Relaxed structures from a DFT study of these cases:
- an O vacancy near the interface of amorphous HfO2 on amorphous In2O3
- an O vacancy with added F near the interface of amorphous HfO2 on amorphous In2O3

They can include metastable forms and reference structures, such as a clean host or a free molecule. Learned potentials proposed many of the starting structures, and made any amorphous part.

A periodic cell (FHf40In52O158, net moment 1 μB), relaxed in HSE06:
251
Lattice="11 0 0 0 11 0 0 0 26.2338" pbc="T T T"
O 10.873 9.486 0.038
Hf 5.556 5.519 0.345
O 9.515 7.16 0.316
Hf 7.718 8.101 0.268
O 5.755 9.447 0.311
O 1.033 0.857 0.546
O 10.96 4.54 0.476
O 3.842 6.436 0.513
In 9.797 0.203 0.638
O 7.723 0.814 0.727
In 1.765 5.678 0.695
O 2.704 3.667 0.982
O 2.712 9.77 1.078
In 4.118 8.308 1.332
In 5.719 0.339 1.401
In 0.762 2.854 1.364
O 3.793 1.304 1.612
O 6.515 7.099 1.614
O 8.65 9.326 1.718
O 9.9 1.931 1.9
In 10.764 8.359 1.93
In 7.962 2.868 2.027
O 5.603 4.608 2.107
O 1.585 7.335 2.078
In 2.107 0.191 2.454
O 6.142 2.026 2.606
In 4.226 3.097 2.702
O 8.359 4.761 2.871
O 1.112 4.866 2.901
O 0.227 10.2 3.113
O 1.375 2.004 3.259
O 4.179 7.658 3.318
O 5.644 10.263 3.292
In 6.653 5.902 3.398
In 7.468 9.261 3.384
In 10.205 5.307 3.561
O 10.209 7.407 3.747
In 2.374 6.545 3.842
In 10.302 1.468 3.93
O 8.28 2.11 4.103
O 3.552 4.557 4.171
O 7.353 7.546 4.395
O 2.681 10.647 4.501
In 6.374 1.057 4.561
In 1.642 3.658 4.631
O 4.405 2.083 4.655
O 10.51 3.453 4.716
In 4.255 9.156 4.786
O 7.88 10.532 4.945
In 0.834 9.676 5.102
O 6.525 4.995 5.359
O 2.292 8.13 5.368
In 8.389 3.595 5.596
O 1.425 5.617 5.631
In 9.104 7.503 5.579
O 10.656 0.507 5.705
O 9.363 5.478 5.681
In 4.832 3.817 5.819
In 3.21 0.957 6.124
O 6.752 2.415 6.244
O 5.03 10.782 6.216
O 1.817 2.581 6.415
O 4.912 7.94 6.353
O 10.369 8.956 6.457
In 8.922 10.526 6.694
In 10.922 4.97 7.011
In 6.182 6.401 7.025
In 2.766 6.858 7.071
O 7.793 7.777 7.136
O 4.312 5.337 7.237
O 4.243 2.438 7.429
O 9.71 3.174 7.426
In 0.315 1.601 7.51
O 1.819 10.939 7.581
In 6.006 1.349 7.823
In 5.408 9.334 7.91
O 7.343 10.709 8.104
O 1.694 5.051 8.217
O 10.055 0.16 8.398
O 10.193 6.419 8.386
O 1.149 7.532 8.401
F 3.407 8.545 8.361
In 2.993 3.567 8.6
O 7.381 5.17 8.602
In 0.306 9.395 8.595
O 4.676 0.071 8.996
In 8.281 7.232 9.087
O 6.053 7.704 9.063
In 8.701 3.47 9.341
O 1.512 2.137 9.372
O 6.635 2.407 9.541
In 2.652 0.308 9.578
O 9.539 8.899 9.719
In 0.751 5.896 9.865
O 10.473 4.255 9.993
In 8.549 10.796 10.02
In 6.063 4.532 10.113
O 4.09 4.154 10.21
O 1.388 9.907 10.383
O 9.278 1.783 10.642
In 5.574 0.895 10.806
O 6.577 10.031 10.87
In 0.333 2.785 11.133
In 5.631 7.995 11.112
O 7.935 7.304 11.178
O 3.526 7.393 11.237
O 3.604 1.074 11.315
O 7.81 4.262 11.312
O 0.438 7.13 11.476
O 1.669 4.738 11.566
O 5.727 5.913 11.684
In 9.681 8.265 11.834
In 1.964 8.576 11.871
In 3.67 5.398 11.972
O 8.941 10.255 12.103
In 8.261 2.593 12.437
O 6.679 1.236 12.475
In 7.645 5.881 12.722
O 1.063 1.687 12.793
O 10.21 3.661 12.872
In 3.106 2.161 12.997
In 0.212 5.483 13.011
O 4.411 3.696 13.136
In 7.037 10.275 13.138
O 5.783 8.634 13.157
O 0.175 9.022 13.31
O 9.485 6.765 13.421
O 3.09 9.064 13.537
In 10.146 10.768 13.713
O 9.244 1.586 14.026
O 7.174 3.435 14.196
O 3.969 6.083 14.169
O 1.498 4.045 14.3
O 3.651 0.979 14.602
Hf 0.137 2.634 14.572
O 6.713 5.971 14.571
Hf 4.494 8.09 14.715
O 8.781 9.322 14.68
Hf 5.392 4.295 14.816
O 0.787 6.474 14.775
In 2.216 10.427 14.787
O 6.876 0.31 15.129
O 0.485 0.531 15.15
Hf 10.446 7.965 15.177
Hf 2.429 5.502 15.541
Hf 7.925 2.183 15.632
O 9.668 3.585 15.675
O 1.176 8.867 15.738
O 6.185 8.398 15.795
O 3.582 3.846 15.936
O 3.837 9.747 16.066
Hf 4.909 0.6 16.205
O 5.886 2.573 16.278
O 9.198 6.489 16.274
O 3.332 7.201 16.334
Hf 7.127 6.803 16.449
Hf 8.046 10.028 16.505
O 9.133 0.771 16.577
O 0.913 2.43 16.591
O 5.691 5.325 16.706
O 9.995 9.27 16.916
Hf 9.374 4.699 17.294
Hf 0.092 0.78 17.413
O 1.752 5.05 17.39
Hf 2.262 8.538 17.385
O 8.019 3.197 17.493
O 6.237 10.693 17.483
O 3.642 1.141 17.635
Hf 2.566 3.117 17.653
O 7.771 8.338 17.766
O 1.476 10.406 17.922
Hf 6.228 3.961 18.014
O 0.662 7.472 18.125
O 7.627 5.586 18.254
O 4.395 3.405 18.572
O 10.607 4.431 18.779
Hf 9.924 8.589 18.847
O 8.476 10.338 18.824
O 10.073 1.539 19.042
O 1.491 1.673 18.956
Hf 6.56 9.65 19.137
O 3.174 9.045 19.196
Hf 2.913 0.141 19.393
Hf 1.203 5.812 19.364
O 5.817 7.826 19.407
O 2.13 3.883 19.643
O 3.123 6.287 19.584
O 9.019 7.181 19.919
O 4.965 10.707 19.93
Hf 0.234 2.914 20.138
O 6.122 4.438 20.094
Hf 7.124 6.374 20.234
O 10.487 9.882 20.275
Hf 8.95 0.556 20.44
Hf 4.091 3.627 20.54
Hf 4.004 7.672 20.531
O 7.213 1.763 20.622
O 0.46 7.414 20.631
O 3.649 1.668 20.815
O 7.194 10.204 21.069
O 0.275 4.884 21.176
O 1.918 10.716 21.227
O 8.421 5.102 21.295
O 9.602 2.431 21.35
O 5.456 6.639 21.516
Hf 5.643 0.735 21.561
Hf 7.432 3.464 21.848
Hf 0.833 9.063 21.758
Hf 9.892 6.501 21.852
O 1.093 2.443 21.999
O 3.2 4.687 21.974
O 7.792 7.544 22.034
O 2.755 8.05 22.065
O 5.375 2.813 22.152
O 9.326 0.08 22.392
O 9.998 8.48 22.661
O 4.26 10.894 22.744
Hf 2.499 1.053 22.809
Hf 8.043 9.521 22.908
Hf 1.325 4.42 23.007
O 6.44 4.771 23.189
O 0.677 6.435 23.163
Hf 10.24 1.747 23.287
Hf 6.439 6.794 23.392
O 6.78 0.288 23.523
O 8.222 2.736 23.51
Hf 4.421 4.388 23.632
O 6.139 8.823 23.643
O 0.84 0.555 23.825
O 3.012 2.799 23.815
O 9.274 6.217 23.937
O 1.118 8.987 23.863
O 10.782 3.604 24.024
O 4.533 6.43 23.984
Hf 2.579 7.272 24.043
O 2.506 5.189 24.472
Hf 5.01 10.277 24.563
Hf 10.451 7.829 24.723
O 8.561 8.966 24.821
O 3.159 0.45 24.865
O 3.47 8.911 24.948
O 9.374 1.074 25.018
Hf 7.448 1.723 25.103
In 9.434 4.673 25.33
O 6.881 6.55 25.407
O 4.997 3.886 25.52
Hf 1.733 10.167 25.512
O 5.496 1.104 25.592
O 1.217 7.235 25.618
In 3.584 2.252 25.883
O 7.891 3.524 26.172

A periodic cell (FHf40In52O158, charge -1), relaxed in HSE06:
251
Lattice="11 0 0 0 11 0 0 0 26.2338" pbc="T T T"
O 10.882 9.477 0.044
O 0.032 4.489 0.233
Hf 7.719 8.143 0.25
Hf 5.431 5.581 0.312
O 9.505 7.18 0.321
O 5.793 9.499 0.26
In 9.816 0.222 0.598
O 1.052 0.831 0.554
O 3.758 6.54 0.616
O 7.728 0.815 0.684
In 1.687 5.701 0.801
O 2.732 3.671 0.996
O 2.741 9.68 1.134
In 5.74 0.395 1.375
In 0.731 2.883 1.37
In 4.314 8.369 1.487
O 3.785 1.283 1.592
O 6.42 7.267 1.668
O 8.649 9.369 1.686
O 9.879 1.939 1.865
In 7.962 2.927 2.024
In 10.689 8.392 1.976
O 5.555 4.722 2.096
O 1.394 7.232 2.279
In 2.125 0.169 2.465
O 6.111 2.111 2.551
In 4.188 3.159 2.641
O 0.889 4.642 2.701
O 8.328 4.783 2.988
O 0.243 10.175 3.144
O 5.68 10.271 3.204
O 1.33 1.942 3.272
In 6.639 5.981 3.416
In 7.498 9.248 3.368
O 4.159 7.76 3.49
In 10.228 5.412 3.692
O 9.864 7.496 3.723
In 10.253 1.448 3.9
O 8.227 2.067 4.045
In 2.401 6.611 3.976
O 3.404 4.668 4.145
In 6.335 1.07 4.529
O 7.113 7.655 4.539
O 2.695 10.63 4.536
O 4.321 2.211 4.566
In 1.529 3.651 4.555
O 10.388 3.424 4.72
O 7.966 10.534 4.887
In 4.323 9.235 4.965
In 0.862 9.703 5.145
O 0.952 5.626 5.268
O 6.409 5.132 5.37
In 8.333 3.626 5.502
O 2.275 8.108 5.527
O 10.715 0.535 5.688
In 4.767 3.912 5.746
O 9.172 5.542 5.728
In 8.953 7.58 5.656
O 5.12 10.961 6.024
In 3.238 1.04 6.099
O 6.69 2.522 6.154
O 1.812 2.663 6.381
O 10.386 8.948 6.474
In 9.007 10.603 6.633
O 4.738 8.225 6.807
In 10.789 5.047 6.994
O 4.239 5.457 7.149
In 6.101 6.484 7.111
In 2.868 7.057 7.277
O 7.665 7.969 7.255
O 4.234 2.572 7.372
O 9.708 3.176 7.406
In 0.341 1.646 7.495
O 1.908 10.994 7.564
In 6.013 1.527 7.819
O 1.658 5.218 8.033
O 7.435 10.925 7.961
In 5.89 9.436 8.227
O 10.177 6.553 8.319
O 10.138 0.147 8.378
In 2.922 3.679 8.512
O 7.371 5.207 8.567
In 0.333 9.332 8.611
O 4.692 0.18 8.845
O 1.76 7.855 8.787
In 8.329 7.152 9.116
O 5.943 7.532 9.135
O 1.494 2.238 9.308
In 8.718 3.485 9.3
O 6.749 2.488 9.508
In 2.643 0.387 9.589
In 0.738 6.079 9.727
O 9.575 8.894 9.71
O 10.47 4.378 9.916
In 8.627 10.834 9.965
O 4.093 4.276 10.061
In 6.093 4.518 10.104
O 6.7 9.926 10.342
O 1.261 10.101 10.468
O 9.359 1.786 10.649
In 5.451 0.552 10.85
F 4.062 9.713 10.909
In 0.335 2.911 11.069
O 3.593 1.366 11.213
O 3.544 7.194 11.243
O 7.969 7.292 11.188
In 5.588 7.924 11.155
O 7.864 4.225 11.299
O 1.654 4.696 11.494
O 0.519 7.19 11.454
In 2.168 8.626 11.627
O 5.777 5.833 11.744
In 9.731 8.27 11.809
In 3.681 5.274 11.926
O 8.956 10.245 12.071
O 6.727 0.974 12.369
In 8.193 2.5 12.374
O 0.951 1.6 12.693
In 7.721 5.83 12.7
O 10.244 3.694 12.862
In 0.26 5.516 12.931
In 3.029 2.186 13.031
O 4.42 3.658 13.124
O 5.804 8.69 13.126
In 10.512 0.038 13.195
O 9.537 6.773 13.387
O 0.105 9.082 13.352
In 7.231 10.174 13.354
O 3.026 8.977 13.509
O 9.25 1.55 13.961
O 7.138 3.353 14.104
O 1.604 3.914 14.218
O 4.03 6.036 14.194
O 3.635 0.939 14.558
Hf 0.103 2.658 14.569
O 6.829 5.905 14.569
O 0.79 6.418 14.742
Hf 4.458 8.06 14.678
Hf 5.405 4.298 14.786
O 8.638 9.173 14.767
In 2.195 10.365 14.766
O 0.503 0.549 15.074
Hf 10.438 8.015 15.097
O 6.894 0.339 15.158
Hf 2.436 5.479 15.514
Hf 7.935 2.201 15.596
O 9.654 3.62 15.633
O 1.172 8.819 15.747
O 6.087 8.33 15.804
O 3.597 3.83 15.929
O 3.822 9.737 16.041
Hf 4.897 0.588 16.177
O 5.901 2.585 16.254
O 9.252 6.517 16.285
O 3.303 7.183 16.302
Hf 7.155 6.817 16.405
Hf 8.091 10.079 16.525
O 9.144 0.835 16.568
O 0.884 2.435 16.587
O 5.705 5.342 16.676
O 10.055 9.411 16.935
Hf 9.387 4.726 17.281
Hf 0.096 0.735 17.363
O 1.754 5.046 17.367
Hf 2.267 8.516 17.39
O 8.024 3.226 17.457
O 6.215 10.663 17.457
O 3.659 1.145 17.611
Hf 2.568 3.106 17.632
O 7.81 8.355 17.741
O 1.531 10.4 17.887
Hf 6.23 3.979 17.981
O 7.636 5.603 18.235
O 0.659 7.482 18.162
O 4.401 3.414 18.552
O 10.611 4.428 18.772
Hf 9.915 8.595 18.814
O 8.45 10.361 18.813
O 1.513 1.656 18.935
O 10.105 1.5 19.021
Hf 6.549 9.642 19.119
O 3.189 9.019 19.207
Hf 2.922 0.127 19.377
Hf 1.206 5.806 19.371
O 5.829 7.812 19.416
O 2.135 3.873 19.622
O 3.133 6.273 19.589
O 9.042 7.168 19.907
O 4.97 10.707 19.909
Hf 0.251 2.894 20.108
O 6.132 4.442 20.077
Hf 7.137 6.373 20.23
O 10.484 9.852 20.259
Hf 8.95 0.555 20.416
Hf 4.1 3.616 20.52
O 7.215 1.756 20.6
Hf 4.014 7.648 20.556
O 0.498 7.389 20.683
O 3.661 1.659 20.797
O 7.184 10.192 21.055
O 0.295 4.883 21.165
O 1.933 10.691 21.211
O 9.607 2.423 21.312
O 8.428 5.1 21.295
Hf 5.644 0.728 21.546
O 5.474 6.632 21.554
Hf 7.437 3.455 21.825
Hf 0.844 9.052 21.774
Hf 9.893 6.504 21.854
O 1.115 2.428 21.964
O 3.22 4.677 21.956
O 7.806 7.548 22.012
O 5.386 2.808 22.134
O 2.768 8.008 22.1
O 9.322 0.069 22.359
O 10.009 8.481 22.67
O 4.264 10.889 22.73
Hf 2.498 1.036 22.803
Hf 8.042 9.516 22.889
Hf 1.327 4.417 22.989
Hf 10.249 1.723 23.247
O 6.459 4.749 23.197
O 0.613 6.404 23.234
Hf 6.513 6.762 23.424
O 6.786 0.27 23.502
O 8.221 2.723 23.481
Hf 4.429 4.382 23.624
O 6.158 8.796 23.644
O 0.834 0.53 23.778
O 3.016 2.785 23.81
O 10.745 3.599 23.91
O 9.17 6.24 23.922
O 1.134 8.958 23.884
O 4.601 6.404 24.091
Hf 2.604 7.262 24.091
O 2.536 5.191 24.422
Hf 5.024 10.27 24.552
Hf 10.459 7.813 24.739
O 8.569 8.973 24.812
O 3.146 0.421 24.869
O 3.501 8.906 24.933
O 9.385 1.073 24.982
Hf 7.45 1.722 25.086
In 9.412 4.636 25.24
O 5.487 1.133 25.547
O 4.966 3.909 25.533
O 6.874 6.551 25.476
Hf 1.777 10.101 25.569
O 1.242 7.255 25.666
In 3.558 2.237 25.878
O 7.909 3.505 26.152

A periodic cell (FHf40In52O158, charge -1), relaxed in HSE06:
251
Lattice="11 0 0 0 11 0 0 0 26.2338" pbc="T T T"
O 10.874 9.481 0.022
Hf 7.711 8.109 0.241
Hf 5.517 5.526 0.334
O 9.512 7.16 0.302
O 5.79 9.46 0.272
O 10.984 4.525 0.386
O 3.825 6.476 0.536
In 9.831 0.219 0.639
O 1.042 0.844 0.562
In 1.758 5.678 0.642
O 7.735 0.819 0.728
O 2.704 3.668 0.987
O 2.75 9.71 1.102
In 5.726 0.353 1.39
In 0.75 2.888 1.408
In 4.249 8.318 1.406
O 3.779 1.29 1.601
O 6.451 7.158 1.62
O 8.636 9.316 1.695
O 9.886 1.955 1.907
In 10.707 8.329 1.92
In 7.938 2.877 2.034
O 5.566 4.63 2.104
O 1.487 7.251 2.091
In 2.103 0.166 2.453
O 6.117 2.034 2.609
In 4.199 3.09 2.69
O 0.999 4.762 2.87
O 8.302 4.775 2.888
O 0.208 10.166 3.058
O 5.63 10.227 3.223
O 1.341 1.965 3.276
In 6.588 5.922 3.422
O 4.177 7.616 3.384
In 7.462 9.245 3.362
In 10.153 5.334 3.609
In 2.343 6.486 3.807
O 10.067 7.438 3.759
In 10.263 1.487 3.943
O 8.236 2.099 4.107
O 3.478 4.547 4.143
O 7.215 7.582 4.444
O 2.644 10.612 4.515
In 6.322 1.007 4.577
O 4.356 2.067 4.637
In 1.582 3.625 4.639
O 10.445 3.454 4.769
In 4.188 9.105 4.864
O 7.898 10.519 4.914
In 0.774 9.624 5.035
O 2.209 8.078 5.3
O 6.424 5.041 5.391
In 8.298 3.595 5.593
O 1.285 5.6 5.559
In 8.971 7.517 5.645
O 10.684 0.489 5.682
O 9.228 5.491 5.651
In 4.783 3.792 5.797
O 5.061 10.722 6.106
In 3.221 0.915 6.153
O 6.679 2.416 6.226
O 1.81 2.54 6.395
O 10.341 8.927 6.442
O 4.617 8 6.639
In 8.965 10.564 6.66
In 10.774 4.958 6.993
In 2.62 6.772 6.998
O 4.176 5.293 7.177
In 6.002 6.414 7.153
O 7.595 7.91 7.159
O 4.213 2.445 7.43
O 9.646 3.145 7.43
In 0.335 1.588 7.528
O 1.892 10.923 7.635
In 6.02 1.497 7.941
In 5.699 9.429 7.885
O 7.38 10.825 8.029
O 1.574 5.032 8.135
O 10.072 6.461 8.271
O 10.097 0.133 8.374
In 2.947 3.607 8.584
O 7.278 5.234 8.581
O 1.66 7.729 8.55
In 0.369 9.327 8.572
O 4.712 0.109 8.922
In 8.264 7.209 9.064
O 5.917 7.726 9.083
O 1.475 2.173 9.34
In 8.712 3.503 9.359
O 6.754 2.503 9.569
In 2.652 0.339 9.661
In 0.671 6.093 9.675
O 9.574 8.883 9.657
O 10.443 4.385 10.006
In 8.604 10.812 9.994
O 4.092 4.266 10.111
In 6.08 4.52 10.165
O 1.266 10.012 10.447
O 9.344 1.795 10.658
O 6.74 9.978 10.737
In 5.435 0.587 10.947
F 4.006 9.786 11.047
In 0.345 2.881 11.091
O 7.982 7.307 11.144
In 5.53 8.035 11.122
O 3.576 1.423 11.233
O 3.494 7.239 11.228
O 7.842 4.265 11.345
O 0.499 7.149 11.424
O 1.672 4.64 11.563
O 5.75 5.931 11.707
In 9.738 8.268 11.769
In 2.102 8.614 11.751
In 3.669 5.324 11.942
O 9.037 10.255 12.065
In 8.228 2.544 12.417
O 6.71 1.094 12.458
O 0.949 1.567 12.72
In 7.669 5.919 12.692
O 10.244 3.667 12.892
In 0.229 5.497 12.903
In 3.012 2.256 13.067
O 4.461 3.687 13.122
O 5.817 8.653 13.163
In 7.221 10.191 13.224
In 10.523 0.003 13.258
O 0.185 9.048 13.302
O 9.528 6.79 13.374
O 3.059 8.963 13.571
O 9.261 1.536 13.992
O 7.173 3.394 14.166
O 1.639 3.854 14.239
O 4.017 6.04 14.193
O 3.643 0.955 14.563
Hf 0.111 2.634 14.589
O 6.783 5.951 14.565
O 0.787 6.384 14.716
Hf 4.505 8.05 14.699
O 8.692 9.205 14.703
Hf 5.418 4.298 14.796
In 2.228 10.375 14.799
O 6.895 0.315 15.143
O 0.51 0.524 15.112
Hf 10.442 7.998 15.077
Hf 2.439 5.473 15.511
Hf 7.935 2.171 15.608
O 9.673 3.598 15.656
O 1.18 8.8 15.732
O 6.14 8.357 15.84
O 3.611 3.833 15.943
O 3.842 9.729 16.066
Hf 4.917 0.584 16.173
O 5.903 2.563 16.273
O 9.248 6.499 16.27
O 3.318 7.162 16.323
Hf 7.164 6.804 16.422
Hf 8.084 10.041 16.478
O 9.14 0.799 16.582
O 0.888 2.418 16.607
O 5.721 5.329 16.69
O 10.047 9.366 16.909
Hf 9.395 4.708 17.284
Hf 0.089 0.727 17.377
O 1.745 5.031 17.363
Hf 2.265 8.503 17.379
O 8.034 3.208 17.47
O 6.236 10.67 17.461
O 3.661 1.137 17.613
Hf 2.574 3.098 17.634
O 7.833 8.342 17.754
O 1.521 10.39 17.885
Hf 6.238 3.957 17.989
O 7.648 5.588 18.242
O 0.659 7.466 18.15
O 4.404 3.404 18.562
O 10.613 4.419 18.783
Hf 9.906 8.587 18.799
O 8.469 10.348 18.823
O 10.1 1.504 19.037
O 1.513 1.647 18.951
Hf 6.566 9.643 19.112
O 3.185 9.019 19.195
Hf 2.926 0.126 19.365
Hf 1.207 5.796 19.363
O 5.841 7.811 19.396
O 2.136 3.867 19.629
O 3.137 6.26 19.576
O 9.05 7.159 19.91
O 4.974 10.699 19.91
Hf 0.251 2.889 20.119
O 6.139 4.427 20.08
Hf 7.146 6.363 20.216
O 10.493 9.847 20.25
Hf 8.956 0.548 20.428
Hf 4.098 3.622 20.524
Hf 4.021 7.647 20.52
O 7.221 1.753 20.614
O 0.502 7.375 20.665
O 3.669 1.66 20.797
O 7.188 10.195 21.061
O 0.289 4.866 21.176
O 1.932 10.702 21.213
O 9.611 2.42 21.336
O 8.429 5.093 21.298
Hf 5.641 0.728 21.539
O 5.476 6.618 21.515
Hf 0.844 9.051 21.739
Hf 7.439 3.452 21.838
Hf 9.905 6.49 21.844
O 1.107 2.426 21.986
O 3.208 4.675 21.973
O 7.802 7.541 22.016
O 5.382 2.808 22.143
O 2.779 8.028 22.059
O 9.335 0.064 22.377
O 10.01 8.471 22.652
O 4.268 10.894 22.736
Hf 2.496 1.034 22.805
Hf 8.043 9.51 22.888
Hf 1.329 4.407 23.002
O 6.453 4.749 23.198
O 0.662 6.413 23.192
Hf 10.248 1.729 23.273
Hf 6.469 6.772 23.386
O 6.79 0.27 23.522
O 8.224 2.718 23.5
Hf 4.431 4.371 23.626
O 6.147 8.801 23.635
O 0.842 0.545 23.814
O 3.011 2.786 23.814
O 1.136 8.982 23.842
O 9.244 6.22 23.924
O 10.771 3.594 23.986
O 4.558 6.408 23.996
Hf 2.601 7.269 24.03
O 2.511 5.187 24.473
Hf 5.023 10.271 24.551
Hf 10.459 7.826 24.707
O 8.563 8.957 24.804
O 3.156 0.425 24.871
O 3.492 8.903 24.919
O 9.385 1.066 25.012
Hf 7.458 1.71 25.1
In 9.42 4.654 25.294
O 6.88 6.533 25.421
O 4.975 3.886 25.526
Hf 1.762 10.111 25.535
O 5.497 1.109 25.581
O 1.242 7.279 25.61
In 3.559 2.237 25.882
O 7.89 3.512 26.163

A periodic cell (FHf40In52O158, charge +2, net moment 1 μB), relaxed in HSE06:
251
Lattice="11 0 0 0 11 0 0 0 26.2338" pbc="T T T"
O 10.869 9.466 0.045
Hf 7.711 8.107 0.23
Hf 5.564 5.48 0.341
O 9.513 7.162 0.336
O 5.813 9.457 0.285
O 10.984 4.503 0.466
In 1.833 5.574 0.477
In 9.79 0.18 0.61
O 1.073 0.782 0.555
O 3.857 6.41 0.591
O 7.733 0.83 0.725
O 2.708 3.609 0.985
O 2.687 9.584 1.169
In 0.761 2.77 1.269
In 4.311 8.297 1.34
In 5.763 0.331 1.399
O 3.812 1.237 1.605
O 6.476 7.147 1.636
O 8.616 9.328 1.718
O 9.912 1.905 1.874
In 10.631 8.364 1.924
In 7.974 2.859 2.024
O 5.619 4.585 2.113
O 1.458 7.195 2.06
In 2.132 0.148 2.449
O 6.155 2.008 2.631
In 4.233 3.051 2.679
O 8.363 4.755 2.897
O 1.136 5.093 2.885
O 0.224 10.183 3.078
O 1.402 2.028 3.21
O 4.207 7.637 3.344
O 5.65 10.209 3.264
In 6.655 5.897 3.395
In 7.473 9.203 3.406
In 10.192 5.371 3.589
In 2.491 6.49 3.829
O 10.137 7.47 3.787
In 10.33 1.471 3.899
O 8.307 2.085 4.103
O 3.549 4.522 4.151
O 7.303 7.52 4.473
O 2.656 10.616 4.515
In 6.378 1 4.556
O 4.377 2.033 4.636
O 10.546 3.484 4.625
In 1.65 3.642 4.612
In 4.232 9.133 4.821
O 7.894 10.5 4.948
In 0.801 9.614 5.04
O 2.258 8.063 5.282
O 6.517 4.992 5.36
In 8.379 3.595 5.552
O 1.409 5.563 5.645
O 10.705 0.521 5.68
O 9.362 5.463 5.687
In 9.056 7.489 5.696
In 4.871 3.737 5.783
In 3.209 0.925 6.128
O 6.733 2.405 6.211
O 5.072 10.721 6.152
O 1.817 2.633 6.442
O 4.72 7.918 6.527
O 10.374 8.962 6.455
In 8.99 10.589 6.665
In 2.782 6.729 6.944
In 10.932 4.899 7.04
In 6.124 6.363 7.034
O 4.316 5.224 7.191
O 7.617 7.895 7.165
O 4.236 2.376 7.419
O 9.692 3.16 7.394
In 0.349 1.588 7.526
O 1.867 10.96 7.583
In 6.022 1.382 7.842
In 5.674 9.367 7.843
O 9.981 6.582 8.067
O 7.399 10.772 8.071
O 1.759 5.183 8.216
F 2.404 8.232 8.309
O 10.116 0.135 8.398
In 3.013 3.59 8.542
O 0.211 7.203 8.469
O 7.349 5.239 8.602
In 0.353 9.325 8.591
O 4.707 10.993 8.951
In 8.146 7.319 9.14
O 5.932 7.729 9.11
In 8.71 3.535 9.333
O 1.533 2.177 9.359
O 6.634 2.441 9.541
In 2.67 0.32 9.567
O 9.503 8.909 9.72
O 10.551 4.342 9.82
In 0.963 5.862 9.994
In 8.612 10.835 10.027
In 6.048 4.543 10.133
O 4.062 4.218 10.176
O 1.405 9.887 10.355
O 9.316 1.855 10.601
In 5.603 0.859 10.788
O 6.634 10.034 10.838
In 0.33 2.838 11.103
O 7.905 7.342 11.217
O 3.469 7.381 11.222
In 5.584 8.024 11.159
O 3.636 1.073 11.275
O 7.838 4.301 11.275
O 0.448 7.128 11.511
O 1.69 4.709 11.622
O 5.727 5.931 11.699
In 9.68 8.282 11.835
In 1.949 8.604 11.919
In 3.689 5.409 12.022
O 8.98 10.298 12.09
O 6.712 1.245 12.444
In 8.266 2.626 12.426
In 7.643 5.897 12.743
O 1.082 1.736 12.769
O 10.214 3.694 12.812
In 3.129 2.155 12.966
O 4.42 3.701 13.133
In 0.199 5.509 13.07
In 7.077 10.295 13.147
O 5.774 8.687 13.159
O 0.179 9.042 13.301
O 9.478 6.791 13.428
O 3.104 9.09 13.547
In 10.166 10.8 13.714
O 9.261 1.622 14.008
O 7.182 3.469 14.172
O 3.97 6.107 14.177
O 1.472 4.101 14.317
O 3.671 1 14.587
Hf 0.149 2.658 14.565
O 6.704 5.996 14.58
Hf 4.504 8.125 14.745
O 8.78 9.366 14.657
Hf 5.394 4.312 14.827
O 0.788 6.516 14.808
In 2.236 10.457 14.807
O 6.885 0.345 15.121
O 0.504 0.565 15.137
Hf 10.443 8 15.184
Hf 7.94 2.215 15.618
Hf 2.434 5.532 15.56
O 9.676 3.622 15.65
O 1.177 8.903 15.739
O 6.215 8.431 15.792
O 3.579 3.868 15.932
O 3.858 9.773 16.067
Hf 4.921 0.632 16.201
O 5.898 2.607 16.265
O 9.199 6.514 16.277
O 3.339 7.235 16.344
Hf 7.134 6.821 16.459
Hf 8.042 10.057 16.497
O 9.143 0.796 16.561
O 0.912 2.461 16.585
O 5.696 5.344 16.715
O 9.986 9.284 16.899
Hf 9.39 4.719 17.29
Hf 0.097 0.81 17.41
O 1.763 5.077 17.407
Hf 2.246 8.558 17.395
O 8.034 3.221 17.479
O 6.244 10.718 17.477
O 3.646 1.169 17.626
Hf 2.572 3.137 17.655
O 7.777 8.358 17.778
O 1.481 10.432 17.914
Hf 6.24 3.978 18.018
O 0.655 7.496 18.143
O 7.639 5.601 18.258
O 4.399 3.434 18.572
O 10.615 4.447 18.787
Hf 9.9 8.606 18.832
O 8.477 10.362 18.816
O 1.494 1.695 18.949
O 10.077 1.552 19.043
Hf 6.561 9.666 19.132
O 3.17 9.055 19.199
Hf 2.917 0.161 19.382
Hf 1.209 5.827 19.377
O 5.828 7.838 19.416
O 3.137 6.279 19.609
O 2.131 3.896 19.658
O 9.038 7.183 19.925
O 4.964 10.722 19.917
Hf 0.235 2.926 20.138
O 6.132 4.45 20.099
Hf 7.136 6.384 20.233
O 10.482 9.88 20.273
Hf 8.951 0.566 20.437
Hf 4.085 3.657 20.536
Hf 4.016 7.684 20.525
O 7.214 1.773 20.623
O 0.486 7.407 20.665
O 3.664 1.689 20.803
O 7.192 10.211 21.067
O 0.275 4.887 21.198
O 1.924 10.73 21.218
O 8.425 5.113 21.307
O 9.604 2.438 21.352
Hf 5.632 0.756 21.539
O 5.463 6.641 21.528
Hf 7.442 3.471 21.846
Hf 0.835 9.079 21.75
Hf 9.901 6.507 21.854
O 1.099 2.449 22.005
O 3.199 4.692 22.015
O 7.805 7.547 22.04
O 2.775 8.064 22.068
O 5.375 2.832 22.159
O 9.327 0.081 22.388
O 10.013 8.482 22.674
O 4.266 10.907 22.742
Hf 2.485 1.04 22.814
Hf 8.049 9.521 22.897
Hf 1.322 4.415 23.012
O 6.455 4.761 23.217
O 0.683 6.429 23.202
Hf 10.251 1.74 23.278
Hf 6.443 6.785 23.386
O 6.789 0.286 23.53
O 8.232 2.75 23.518
Hf 4.445 4.356 23.633
O 6.157 8.812 23.654
O 0.835 0.547 23.814
O 3.026 2.775 23.835
O 1.144 8.985 23.86
O 10.796 3.592 24.04
O 9.279 6.219 23.956
O 4.538 6.397 24.006
Hf 2.606 7.278 24.014
O 2.487 5.179 24.533
Hf 5.027 10.282 24.537
Hf 10.469 7.823 24.716
O 8.581 8.972 24.822
O 3.152 0.388 24.892
O 9.38 1.085 25.019
O 3.515 8.877 24.96
Hf 7.453 1.723 25.087
In 9.43 4.648 25.317
O 6.877 6.542 25.425
O 4.988 3.864 25.537
O 5.502 1.098 25.59
O 1.265 7.293 25.635
Hf 1.776 10.064 25.556
In 3.599 2.198 25.872
O 7.88 3.535 26.185
